Relaxed structures from a DFT study of a regular Al-O bond near the interface of Al2O3 on Al0.25Ga0.75N(0001)

They can include metastable forms and reference structures, such as a clean host or a free molecule. Learned potentials proposed many of the starting structures, and made any amorphous part.

A reaction's end (Al71Ga56H6N75O80), relaxed in r2SCAN:
288
Lattice="11.4785 0 0 -0.4415 11.47 0 -0.3357 -0.4538 23.5157" pbc="T T T"
N 3.488 0.887 0.013
N 5.57 3.178 0.037
N 8.719 2.401 0.147
N 2.525 4 0.117
N 10.944 4.794 0.109
N 7.837 5.497 0.067
N 0.789 10.089 0.061
N 0.352 1.683 0.19
N 4.702 6.293 0.211
N 6.915 8.593 0.183
N 6.534 0.166 0.313
N 1.732 7.084 0.276
N 10.033 7.845 0.319
N 3.947 9.332 0.263
N 9.107 10.919 0.322
Al 5.173 1.459 0.724
Ga 2.177 2.18 0.719
Ga 10.472 3.008 0.743
Ga 7.345 3.721 0.684
Ga 4.318 4.466 0.766
Ga 1.215 5.257 0.798
Ga 9.568 6 0.805
Ga 6.535 6.765 0.781
Al 3.481 7.577 0.85
Ga 0.347 8.349 0.849
Ga 2.559 10.625 0.758
Ga 10.948 11.342 0.799
Al 8.282 0.722 0.875
Ga 8.662 9.091 0.897
Al 5.666 9.839 0.861
N 5.178 1.397 2.667
N 2.157 2.174 2.693
N 10.521 2.975 2.696
N 7.405 3.731 2.681
N 4.32 4.496 2.722
N 6.527 6.803 2.735
N 3.4 7.565 2.735
N 5.668 9.896 2.745
N 2.555 10.673 2.718
N 10.953 11.375 2.741
N 8.248 0.687 2.752
N 1.243 5.312 2.752
N 9.619 6.02 2.76
N 0.398 8.31 2.789
N 8.732 9.094 2.814
Al 6.513 0.188 3.333
Al 3.449 0.938 3.328
Ga 0.369 1.702 3.345
Ga 8.742 2.48 3.345
Ga 5.645 3.201 3.309
Ga 2.552 3.984 3.333
Ga 4.757 6.29 3.349
Ga 3.876 9.369 3.343
Ga 10.956 4.751 3.374
Ga 7.84 5.507 3.352
Al 1.687 7.051 3.376
Ga 10.077 7.811 3.383
Ga 6.96 8.583 3.404
Ga 0.812 10.119 3.391
Ga 9.171 10.896 3.387
N 6.546 0.183 5.23
N 3.423 0.906 5.244
N 0.325 1.728 5.302
N 8.804 2.482 5.302
N 5.666 3.229 5.263
N 2.559 3.992 5.282
N 10.946 4.713 5.335
N 7.833 5.554 5.305
N 4.812 6.326 5.306
N 1.681 7.048 5.278
N 10.06 7.847 5.336
N 3.86 9.393 5.293
N 0.844 10.134 5.337
N 9.195 10.845 5.34
N 7.012 8.567 5.354
Ga 8.311 0.688 5.918
Ga 5.204 1.442 5.875
Ga 2.11 2.208 5.921
Al 10.523 2.966 5.941
Ga 7.44 3.741 5.904
Ga 4.337 4.516 5.876
Ga 1.239 5.265 5.947
Ga 9.628 6.034 5.917
Al 6.551 6.811 5.902
Ga 3.448 7.59 5.919
Ga 0.37 8.341 5.95
Al 8.759 9.095 5.926
Ga 5.655 9.874 5.905
Al 2.572 10.637 5.912
Ga -0.066 -0.075 5.959
N 5.211 1.464 7.815
N 4.295 4.509 7.815
N 6.564 6.809 7.79
N 8.791 9.111 7.822
N 2.605 10.614 7.807
N -0.019 -0.042 7.921
N 8.328 0.714 7.876
N 2.074 2.257 7.888
N 10.526 2.917 7.854
N 7.481 3.711 7.852
N 1.277 5.241 7.925
N 9.654 6.027 7.86
N 3.462 7.636 7.878
N 0.388 8.34 7.91
N 5.622 9.879 7.853
Ga 3.432 0.954 8.428
Ga 5.668 3.258 8.413
Ga 4.789 6.304 8.411
Ga 7.002 8.617 8.422
Ga 6.542 0.202 8.475
Al 0.359 1.702 8.532
Al 8.78 2.458 8.461
Al 2.602 3.987 8.467
Ga 10.936 4.729 8.508
Ga 7.878 5.529 8.459
Ga 1.71 7.058 8.516
Ga 10.091 7.807 8.504
Al 3.894 9.396 8.47
Ga 9.234 10.895 8.505
Ga 0.863 10.127 8.563
N 3.417 0.951 10.338
N 8.812 2.473 10.349
N 5.658 3.305 10.334
N 4.802 6.285 10.334
N 6.514 0.201 10.431
N 2.686 4 10.384
N 7.864 5.543 10.406
N 6.998 8.677 10.355
N 3.924 9.432 10.376
N 0.334 1.692 10.484
N 10.905 4.703 10.485
N 1.728 7.025 10.51
N 10.105 7.774 10.457
N 9.265 10.89 10.459
N 0.947 10.091 10.554
Ga 7.443 3.726 10.926
Ga 1.261 5.184 10.919
Ga 6.549 6.853 10.938
Ga 5.174 1.521 10.96
Ga 2.136 2.224 10.996
Al 4.423 4.56 10.992
Ga 3.538 7.616 10.955
Ga 8.787 9.115 11.001
Al 5.683 9.9 10.95
Ga 8.317 0.693 11.064
Al 10.489 2.931 11.055
Ga 0.379 8.281 11.112
Al 2.703 10.703 11.133
Ga -0.011 -0.173 11.218
Ga 9.577 6.019 11.179
H 8.313 0.693 12.6
O 3.76 -0.031 12.67
O 4.944 2.142 12.711
O 6.643 7.257 12.725
O 5.604 9.816 12.712
O 7.409 3.464 12.771
O 4.742 4.805 12.765
O 1.132 4.86 12.757
O 3.915 7.508 12.773
O 9.056 8.962 12.834
O 1.985 2.26 12.937
O 10.462 2.914 12.889
O 9.063 6.126 13.021
O -0.254 10.713 13.046
O 0.24 7.824 13.055
H 1.365 8.796 13.295
O 2.054 9.526 13.291
Al 0.657 3.315 13.637
Al 5.716 3.441 13.637
Al 8.169 7.633 13.564
Al 5.41 8.226 13.669
Al 4.524 10.755 13.729
Al 3.526 1.746 13.752
Al 8.799 2.895 13.774
Al 3.979 6.053 13.785
Al 0.809 6.274 13.77
H 2.798 9.134 13.793
Al 10.461 9.192 14.042
Al 1.029 11.085 14.369
O 8.657 1.319 14.641
O 2.395 6.176 14.625
O -0.388 5.507 14.719
O 5.512 0.53 14.801
O 4.185 3.303 14.794
Al 9.336 5.737 14.823
O 6.951 8.536 14.764
O 4.293 9.34 14.788
O 5.091 6.769 14.915
O 2.99 0.534 15.038
O 9.54 7.66 15.022
O 0.358 0.834 15.077
O 6.738 2.965 15.09
O 9.079 3.982 15.096
O 9.369 10.232 15.142
Al 10.094 0.473 15.296
O 0.504 9.617 15.269
O 0.797 3.362 15.396
Al 7.019 1.176 15.475
O 7.525 5.867 15.526
Al 7.925 9.56 15.877
Al 6.485 7.224 16.026
Al 7.509 4.167 16.198
Al -0.142 4.758 16.349
Al 4.414 0.749 16.351
Al 2.34 6.331 16.409
O 7.173 11.034 16.412
Al 4.319 3.789 16.511
Al 4.006 9.039 16.498
Al 0.508 1.947 16.579
O 2.485 8.113 16.647
O 10.259 1.281 16.825
O 9.712 5.733 16.889
Al 0.913 9.043 16.861
O 6.077 1.374 17.049
O 0.758 6.113 16.975
Al 9.568 7.497 16.969
O 7.912 8.184 17.02
O 3.736 2.241 17.148
O 5.898 4.407 17.192
O 3.27 5.084 17.234
O 5.263 7.954 17.201
O 3.927 10.643 17.275
O 10.736 8.755 17.402
O -0.239 3.416 17.563
O 8.46 3.719 17.693
Al 7.089 0.323 17.948
O 1.433 1.306 18.017
Al 9.567 2.396 17.982
O 1.546 9.778 18.393
Al 9.052 5.259 18.603
O 8.43 1.117 18.666
Al 3.268 2.238 18.846
Al 5.039 7.58 18.929
Al 5.862 4.538 19.007
O 9.67 7.125 18.962
Al 1.479 -0.097 19.116
Al 10.216 9.18 19.081
O 5.849 10.716 19.091
O 2.088 3.589 19.206
Al 2.909 5.212 19.226
O 8.628 10.033 19.211
Al 4.041 10.555 19.205
O -0.67 10.897 19.242
Al 0.259 3.345 19.34
O 4.627 5.911 19.271
O 3.715 8.718 19.267
O 1.684 6.559 19.386
O 3.369 0.513 19.46
O 10.513 2.062 19.499
O 4.782 3.185 19.526
O 10.625 4.835 19.521
Al 9.803 0.385 19.561
O 7.482 5.124 19.578
Al 1.935 8.352 19.573
Al -0.191 6.563 19.714
Al 7.055 9.616 19.725
O 6.464 8.014 19.794
O 0.117 8.411 19.995
O 1.571 -0.352 21.032
O 6.693 1.988 21.219
O 0.531 3.506 21.22
O 3.031 5.03 21.169
O 3.965 10.524 21.189
O 9.257 0.521 21.291
O 3.387 2.198 21.41
Al 5.213 2.855 21.421
O 5.765 4.674 21.442
O 2.043 8.582 21.379
O 8.908 3.767 21.468
Al 7.558 5.041 21.516
O 10.812 6.278 21.477
O 7.191 9.676 21.496
Al 3.169 0.37 21.552
O 7.993 6.836 21.601
O 4.804 7.549 21.598
O 9.978 9.188 21.588
Al 0.461 9.512 21.639
Al 10.575 4.455 21.705
Al 8.313 2.036 21.766
Al 2.223 3.551 21.751
Al 6.603 7.985 21.751
Al 4.444 5.806 21.863
Al 3.667 8.921 21.917
Al 9.607 7.446 22.006
Al 8.711 10.389 22.02
H 0.013 1.208 22.684
H 6.227 -0.308 22.802
H 1.363 6.655 22.771

A reaction's end (Al71Ga56H6N75O80), relaxed in r2SCAN:
288
Lattice="11.4785 0 0 -0.4415 11.47 0 -0.3357 -0.4538 23.5157" pbc="T T T"
N 3.491 0.895 0.015
N 5.577 3.186 0.038
N 2.529 4.007 0.123
N 10.95 4.803 0.115
N 7.845 5.502 0.07
N 0.8 10.1 0.062
N 0.355 1.688 0.197
N 8.725 2.404 0.154
N 4.711 6.298 0.205
N 6.919 8.599 0.186
N 6.535 0.17 0.315
N 1.735 7.088 0.278
N 10.041 7.85 0.33
N 3.945 9.337 0.254
N 9.111 10.927 0.332
Al 5.175 1.463 0.728
Ga 2.18 2.185 0.723
Ga 7.351 3.725 0.69
Ga 10.477 3.012 0.751
Ga 4.321 4.472 0.769
Ga 1.22 5.261 0.808
Ga 9.573 6.006 0.813
Ga 6.539 6.769 0.783
Al 3.486 7.58 0.847
Ga 2.563 10.631 0.76
Ga 10.954 11.345 0.808
Al 8.282 0.725 0.883
Ga 0.356 8.36 0.852
Ga 8.665 9.097 0.903
Al 5.663 9.841 0.86
N 5.171 1.39 2.671
N 2.153 2.165 2.698
N 10.516 2.967 2.704
N 7.398 3.723 2.688
N 4.316 4.487 2.728
N 6.523 6.796 2.738
N 3.397 7.557 2.734
N 5.66 9.89 2.746
N 2.551 10.667 2.721
N 8.239 0.681 2.761
N 1.24 5.301 2.76
N 9.613 6.011 2.765
N 0.395 8.304 2.793
N 8.724 9.088 2.818
N 10.948 11.369 2.751
Al 6.502 0.18 3.342
Al 3.443 0.929 3.336
Ga 5.639 3.188 3.321
Ga 2.548 3.97 3.343
Ga 3.869 9.361 3.348
Ga 0.367 1.695 3.355
Ga 8.736 2.472 3.355
Ga 10.95 4.743 3.381
Ga 7.834 5.498 3.357
Ga 4.752 6.28 3.353
Al 1.683 7.041 3.377
Ga 10.07 7.804 3.383
Ga 6.952 8.578 3.406
Ga 0.808 10.112 3.397
Ga 9.163 10.889 3.394
N 6.524 0.167 5.242
N 3.409 0.884 5.252
N 0.318 1.712 5.313
N 8.789 2.464 5.314
N 5.651 3.198 5.28
N 2.548 3.96 5.295
N 10.931 4.693 5.34
N 7.819 5.531 5.31
N 4.8 6.301 5.312
N 1.669 7.023 5.275
N 10.039 7.828 5.333
N 3.844 9.375 5.299
N 0.83 10.116 5.342
N 9.175 10.828 5.347
N 6.994 8.552 5.356
Ga 8.287 0.668 5.927
Ga 5.177 1.413 5.908
Al 10.51 2.945 5.949
Ga 7.421 3.72 5.917
Ga 4.324 4.487 5.885
Ga 1.228 5.238 5.948
Ga 9.614 6.015 5.922
Al 6.54 6.793 5.901
Ga 3.433 7.569 5.915
Ga 0.352 8.317 5.939
Al 8.741 9.074 5.932
Ga 5.637 9.856 5.917
Al 2.556 10.62 5.926
Ga -0.085 -0.092 5.961
Ga 2.105 2.175 5.951
N 4.28 4.465 7.827
N 6.553 6.787 7.786
N 8.765 9.079 7.829
N 2.576 10.585 7.821
N -0.052 -0.065 7.915
N 8.29 0.688 7.887
N 5.164 1.418 7.858
N 2.071 2.201 7.93
N 10.507 2.886 7.86
N 7.45 3.68 7.872
N 1.262 5.196 7.921
N 9.632 5.997 7.866
N 3.443 7.6 7.871
N 0.358 8.3 7.886
N 5.595 9.856 7.865
Ga 5.64 3.204 8.437
Ga 4.78 6.268 8.38
Ga 6.973 8.596 8.435
Ga 6.509 0.173 8.511
Ga 3.403 0.884 8.542
Al 0.341 1.671 8.543
Al 8.759 2.428 8.464
Al 2.583 3.941 8.482
Ga 10.917 4.7 8.508
Ga 7.856 5.503 8.466
Ga 1.679 7.024 8.494
Ga 10.074 7.777 8.518
Al 3.862 9.364 8.475
Ga 0.821 10.085 8.543
Ga 9.204 10.868 8.496
N 4.814 6.225 10.297
N 8.79 2.44 10.35
N 5.623 3.227 10.375
N 2.67 3.945 10.399
N 7.834 5.508 10.418
N 6.952 8.664 10.371
N 3.872 9.369 10.368
N 9.219 10.865 10.444
N 6.468 0.177 10.481
N 3.374 0.824 10.507
N 0.313 1.667 10.495
N 10.886 4.673 10.482
N 1.707 6.98 10.465
N 10.087 7.742 10.469
N 0.844 10.042 10.488
Ga 7.421 3.687 10.912
Ga 1.247 5.163 10.897
Ga 3.536 7.52 10.865
Al 10.47 2.909 11.046
Al 4.409 4.523 10.965
Ga 6.529 6.832 10.957
Ga 8.76 9.085 10.984
Al 5.604 9.87 10.973
Ga 8.289 0.659 11.069
Ga 5.113 1.481 11.051
Ga 2.104 2.181 11.076
Ga -0.05 -0.198 11.166
Ga 9.558 5.994 11.182
Ga 0.392 8.246 11.171
Al 2.537 10.489 11.271
O 2.204 8.913 12.539
H 8.342 0.673 12.605
O 4.814 4.766 12.704
O 1.143 4.986 12.736
O 6.612 7.31 12.728
O 5.329 9.85 12.72
O 7.367 3.353 12.757
O 3.941 7.339 12.752
H 2.956 8.217 12.846
O 9.014 8.986 12.823
O 4.751 2.079 12.881
O 10.413 2.959 12.878
O 1.866 2.434 12.999
O 8.995 6.09 13.012
O -0.196 10.721 12.988
O 2.675 11.204 13.014
O 0.052 7.814 13.101
H 1.696 9.099 13.345
Al 5.729 3.423 13.599
Al 8.162 7.631 13.562
Al 8.784 2.841 13.742
Al 0.513 3.545 13.682
Al 5.347 8.222 13.708
Al 0.761 6.347 13.803
Al 4.229 10.731 13.818
Al 3.99 5.882 13.87
Al 10.511 9.229 13.9
Al 3.324 2.221 14.001
Al 1.589 -0.136 14.236
O 8.634 1.294 14.645
O -0.413 5.32 14.613
O 2.369 6.235 14.637
O 5.482 0.414 14.848
O 4.075 3.743 14.813
Al 9.294 5.686 14.811
O 6.939 8.547 14.765
O 4.206 9.273 14.826
O 5.089 6.737 14.937
O 0.345 0.879 15.028
O 9.543 7.598 14.996
O 6.595 2.934 15.116
O 8.983 3.931 15.066
O 0.866 9.757 15.11
O 9.465 10.203 15.117
O 2.986 0.917 15.183
Al 10.104 0.465 15.294
O 0.869 3.384 15.42
Al 6.99 1.109 15.454
O 7.503 5.843 15.528
Al 7.985 9.537 15.846
Al 6.499 7.223 16.034
Al 7.465 4.138 16.199
Al -0.13 4.751 16.342
Al 4.446 0.816 16.393
Al 2.319 6.4 16.417
O 7.249 11.014 16.405
Al 4.019 9.054 16.541
Al 0.545 1.953 16.557
Al 4.332 3.954 16.584
O 2.499 8.138 16.736
O 10.292 1.282 16.816
O 9.721 5.696 16.824
Al 1.003 9.186 16.768
O 0.702 6.178 16.862
Al 9.648 7.485 16.905
O 7.974 8.173 16.994
O 6.127 1.345 17.06
O 3.842 2.371 17.172
O 5.294 7.97 17.218
O 5.916 4.48 17.251
O 3.246 5.19 17.298
O 10.813 8.813 17.266
O 3.932 10.682 17.286
O -0.228 3.424 17.556
O 8.462 3.71 17.681
Al 7.15 0.293 17.939
O 1.495 1.347 17.988
Al 9.588 2.398 17.971
O 1.566 9.845 18.371
Al 9.068 5.26 18.559
O 8.466 1.117 18.667
O 9.732 7.152 18.849
Al 3.305 2.29 18.852
Al 5.053 7.602 18.943
Al 10.275 9.227 18.955
Al 1.512 -0.046 19.103
Al 5.887 4.575 19.077
O 5.888 10.703 19.086
O 2.104 3.624 19.211
Al 2.906 5.261 19.247
O 8.674 10.031 19.196
Al 4.07 10.587 19.212
O -0.64 10.942 19.18
Al 0.271 3.377 19.337
O 4.636 5.941 19.32
O 3.73 8.749 19.263
O 1.669 6.592 19.354
O 3.402 0.559 19.461
O 10.54 2.081 19.495
O 10.636 4.865 19.492
Al 1.933 8.395 19.524
Al 9.836 0.403 19.567
O 4.807 3.211 19.564
O 7.528 5.148 19.585
Al -0.191 6.598 19.692
Al 7.104 9.606 19.717
O 6.489 8.014 19.802
O 0.111 8.456 19.946
O 1.575 -0.319 21.019
O 6.712 2 21.23
O 0.54 3.541 21.217
O 3.026 5.065 21.18
O 3.971 10.547 21.188
O 9.288 0.532 21.295
O 2.037 8.607 21.345
O 3.393 2.222 21.423
Al 5.229 2.865 21.437
O 5.791 4.698 21.429
O 8.929 3.777 21.474
Al 7.588 5.06 21.523
O 10.813 6.304 21.457
O 7.227 9.683 21.49
Al 3.175 0.394 21.553
O 8.015 6.856 21.608
O 4.813 7.575 21.598
O 10.014 9.208 21.625
Al 0.463 9.537 21.626
Al 10.586 4.478 21.715
Al 8.332 2.045 21.773
Al 2.23 3.574 21.757
Al 6.616 8.001 21.755
Al 4.459 5.828 21.852
Al 3.66 8.937 21.904
Al 9.624 7.472 22.021
Al 8.737 10.401 22.03
H 0.014 1.21 22.691
H 6.23 -0.301 22.805
H 1.364 6.654 22.772

A reaction's end (Al71Ga56H6N75O80), relaxed in r2SCAN:
288
Lattice="11.4785 0 0 -0.4415 11.47 0 -0.3357 -0.4538 23.5157" pbc="T T T"
N 3.492 0.889 0.022
N 5.579 3.18 0.039
N 8.723 2.4 0.148
N 2.527 4 0.122
N 10.949 4.799 0.118
N 7.847 5.499 0.068
N 0.8 10.097 0.066
N 0.354 1.686 0.197
N 4.714 6.293 0.2
N 6.924 8.598 0.187
N 6.534 0.167 0.317
N 1.735 7.084 0.277
N 10.043 7.848 0.326
N 3.952 9.333 0.262
N 9.113 10.925 0.329
Al 5.173 1.462 0.729
Ga 2.179 2.181 0.725
Ga 10.473 3.009 0.748
Ga 7.349 3.722 0.684
Ga 4.321 4.467 0.763
Ga 1.22 5.256 0.804
Ga 9.571 6.005 0.811
Ga 6.539 6.767 0.778
Al 3.487 7.575 0.842
Ga 2.564 10.626 0.762
Ga 10.954 11.344 0.808
Al 8.281 0.723 0.878
Ga 0.356 8.357 0.852
Ga 8.668 9.095 0.899
Al 5.667 9.84 0.864
N 5.162 1.394 2.674
N 2.144 2.169 2.701
N 10.507 2.97 2.702
N 7.39 3.726 2.684
N 4.307 4.49 2.724
N 6.513 6.799 2.734
N 3.389 7.56 2.73
N 5.652 9.895 2.749
N 2.543 10.67 2.723
N 8.231 0.685 2.758
N 1.232 5.305 2.757
N 9.604 6.015 2.764
N 0.387 8.309 2.793
N 8.716 9.093 2.816
N 10.94 11.374 2.75
Al 6.493 0.186 3.34
Al 3.433 0.933 3.337
Ga 5.63 3.194 3.317
Ga 2.539 3.976 3.341
Ga 4.742 6.283 3.348
Ga 3.859 9.365 3.345
Ga 0.357 1.7 3.353
Ga 8.727 2.476 3.351
Ga 10.943 4.746 3.376
Ga 7.822 5.502 3.351
Al 1.674 7.046 3.373
Ga 10.061 7.809 3.379
Ga 6.941 8.58 3.402
Ga 0.8 10.117 3.396
Ga 9.154 10.895 3.389
N 6.508 0.178 5.24
N 3.392 0.895 5.256
N 0.301 1.722 5.312
N 8.774 2.475 5.311
N 5.633 3.211 5.277
N 2.53 3.975 5.296
N 10.918 4.703 5.336
N 7.797 5.541 5.304
N 4.779 6.312 5.306
N 1.651 7.036 5.271
N 10.02 7.839 5.33
N 3.822 9.387 5.297
N 0.813 10.128 5.343
N 9.159 10.841 5.342
N 6.97 8.56 5.353
Ga 8.271 0.68 5.922
Ga 5.162 1.427 5.901
Ga 2.086 2.191 5.945
Al 10.494 2.957 5.946
Ga 7.404 3.73 5.912
Ga 4.307 4.503 5.885
Ga 1.21 5.256 5.948
Ga 9.592 6.021 5.906
Al 6.514 6.8 5.899
Ga 3.414 7.581 5.912
Ga 0.333 8.328 5.932
Al 8.716 9.087 5.918
Ga 5.614 9.868 5.911
Al 2.537 10.631 5.928
Ga 11.376 -0.081 5.958
N 4.257 4.487 7.827
N 9.6 6.004 7.844
N 6.513 6.794 7.785
N 8.722 9.102 7.81
N 2.549 10.605 7.833
N -0.074 -0.049 7.918
N 8.267 0.704 7.883
N 5.144 1.439 7.853
N 2.044 2.227 7.927
N 10.488 2.902 7.858
N 7.429 3.692 7.866
N 1.239 5.23 7.925
N 3.413 7.622 7.866
N 0.325 8.319 7.882
N 5.556 9.874 7.86
Ga 5.619 3.228 8.432
Ga 4.736 6.293 8.404
Ga 6.929 8.606 8.413
Ga 6.485 0.186 8.503
Ga 3.38 0.922 8.516
Al 0.317 1.688 8.546
Al 8.74 2.444 8.462
Al 2.558 3.972 8.477
Ga 10.893 4.722 8.5
Ga 7.827 5.516 8.458
Ga 1.658 7.061 8.507
Ga 10.024 7.79 8.472
Al 3.831 9.371 8.481
Ga 0.787 10.096 8.538
Ga 9.177 10.884 8.488
N 8.777 2.456 10.348
N 4.738 6.267 10.322
N 6.881 8.669 10.343
N 5.603 3.255 10.367
N 2.64 3.99 10.387
N 7.8 5.525 10.406
N 9.994 7.762 10.401
N 3.821 9.397 10.39
N 9.192 10.873 10.437
N 6.442 0.187 10.471
N 3.35 0.893 10.492
N 0.291 1.679 10.504
N 10.864 4.705 10.47
N 1.661 7.055 10.485
N 0.825 10.049 10.51
Ga 7.406 3.706 10.91
Ga 1.22 5.222 10.884
Ga 6.477 6.837 10.936
Ga 8.674 9.092 10.931
Ga 5.112 1.507 11.034
Al 10.456 2.942 11.05
Al 4.382 4.547 10.973
Ga 3.472 7.569 10.996
Al 5.57 9.884 10.982
Ga 8.266 0.676 11.065
Ga 2.071 2.246 11.072
Ga 0.26 8.259 11.122
Al 2.528 10.602 11.126
Ga -0.084 -0.189 11.184
Ga 9.527 6.018 11.177
H 8.306 0.663 12.598
O 7.382 3.347 12.746
O 4.81 4.713 12.714
O 1.163 5.119 12.709
O 6.553 7.262 12.714
O 5.331 9.828 12.724
O 3.92 7.328 12.811
O 8.809 8.991 12.774
O 4.759 2.023 12.865
O 10.435 3.033 12.871
O -0.23 7.802 12.912
O 2.604 10.825 12.93
O 1.891 2.529 12.985
O 8.956 6.066 13.002
O -0.266 10.674 13.015
Al 8.079 7.574 13.546
Al 5.755 3.37 13.608
Al 0.53 3.7 13.678
H 2.832 8.021 13.747
Al 5.331 8.204 13.709
Al 8.808 2.864 13.751
Al 0.886 6.54 13.777
Al 10.308 9.173 13.751
Al 4.204 10.695 13.813
Al 4.032 5.838 13.889
O 1.863 8.108 13.854
Al 3.337 2.257 13.982
Al 1.599 -0.204 14.213
H 1.592 8.892 14.472
O 8.7 1.284 14.61
O -0.317 5.445 14.611
O 2.466 5.882 14.743
O 5.547 0.363 14.811
O 4.202 3.629 14.839
Al 9.362 5.717 14.782
O 6.929 8.519 14.763
O 4.226 9.252 14.848
O 3.082 0.826 15.01
O 0.401 0.86 15.011
O 5.114 6.713 14.955
O 9.528 7.628 14.955
O 6.715 2.904 15.089
O 9.075 3.96 15.062
O 9.472 10.181 15.075
Al 10.161 0.443 15.254
O 1.071 9.871 15.307
Al 7.05 1.073 15.423
O 0.842 3.383 15.402
O 7.54 5.841 15.513
Al 7.996 9.518 15.819
Al 6.513 7.202 16.038
Al 7.529 4.137 16.182
Al 4.496 0.762 16.34
Al -0.104 4.754 16.334
O 7.286 11.001 16.392
Al 0.551 1.942 16.539
Al 2.369 6.285 16.457
Al 4.386 3.885 16.606
Al 4.032 9.009 16.558
O 10.316 1.256 16.789
O 9.757 5.719 16.81
O 2.53 8.054 16.769
Al 9.663 7.498 16.899
Al 1.067 9.156 16.879
O 6.152 1.322 17.02
O 0.762 6.105 16.973
O 7.995 8.173 16.988
O 3.842 2.29 17.131
O 5.966 4.438 17.242
O 5.321 7.944 17.235
O 10.851 8.795 17.282
O 3.942 10.652 17.277
O 3.304 5.096 17.367
O -0.212 3.403 17.55
O 8.511 3.708 17.666
Al 7.168 0.281 17.92
O 1.52 1.314 17.967
Al 9.622 2.379 17.95
O 1.624 9.815 18.449
O 8.487 1.104 18.647
Al 9.093 5.257 18.551
Al 3.282 2.245 18.806
O 9.749 7.15 18.858
Al 5.082 7.582 18.959
Al 10.284 9.191 18.979
Al 1.527 -0.063 19.119
Al 5.908 4.554 19.07
O 5.898 10.7 19.074
O 2.105 3.577 19.232
O 8.688 10.019 19.203
Al 4.074 10.569 19.207
O -0.621 10.912 19.181
Al 0.276 3.366 19.336
Al 2.945 5.207 19.268
O 4.671 5.925 19.346
O 3.763 8.725 19.289
O 1.714 6.556 19.41
O 3.407 0.542 19.468
O 10.565 2.054 19.483
O 4.794 3.201 19.532
O 10.649 4.852 19.486
Al 9.851 0.382 19.556
O 7.549 5.134 19.576
Al 1.971 8.352 19.575
Al -0.159 6.573 19.687
Al 7.111 9.608 19.72
O 6.515 8.01 19.81
O 0.136 8.426 19.962
O 1.581 -0.324 21.034
O 6.712 1.988 21.217
O 0.54 3.528 21.223
O 3.056 5.025 21.187
O 3.984 10.54 21.194
O 9.295 0.525 21.285
O 3.411 2.204 21.438
Al 5.227 2.851 21.421
O 5.807 4.674 21.422
O 2.054 8.6 21.378
O 8.935 3.765 21.472
Al 7.599 5.05 21.516
O 10.819 6.286 21.455
O 7.231 9.684 21.494
Al 3.186 0.383 21.559
O 8.024 6.846 21.609
O 4.83 7.565 21.606
O 10.021 9.2 21.617
Al 0.474 9.53 21.633
Al 10.591 4.466 21.72
Al 8.332 2.034 21.764
Al 2.235 3.548 21.754
Al 4.479 5.813 21.844
Al 6.63 7.997 21.757
Al 3.683 8.932 21.915
Al 9.636 7.461 22.014
Al 8.745 10.397 22.026
H 0.015 1.208 22.691
H 6.226 -0.304 22.806
H 1.363 6.651 22.771
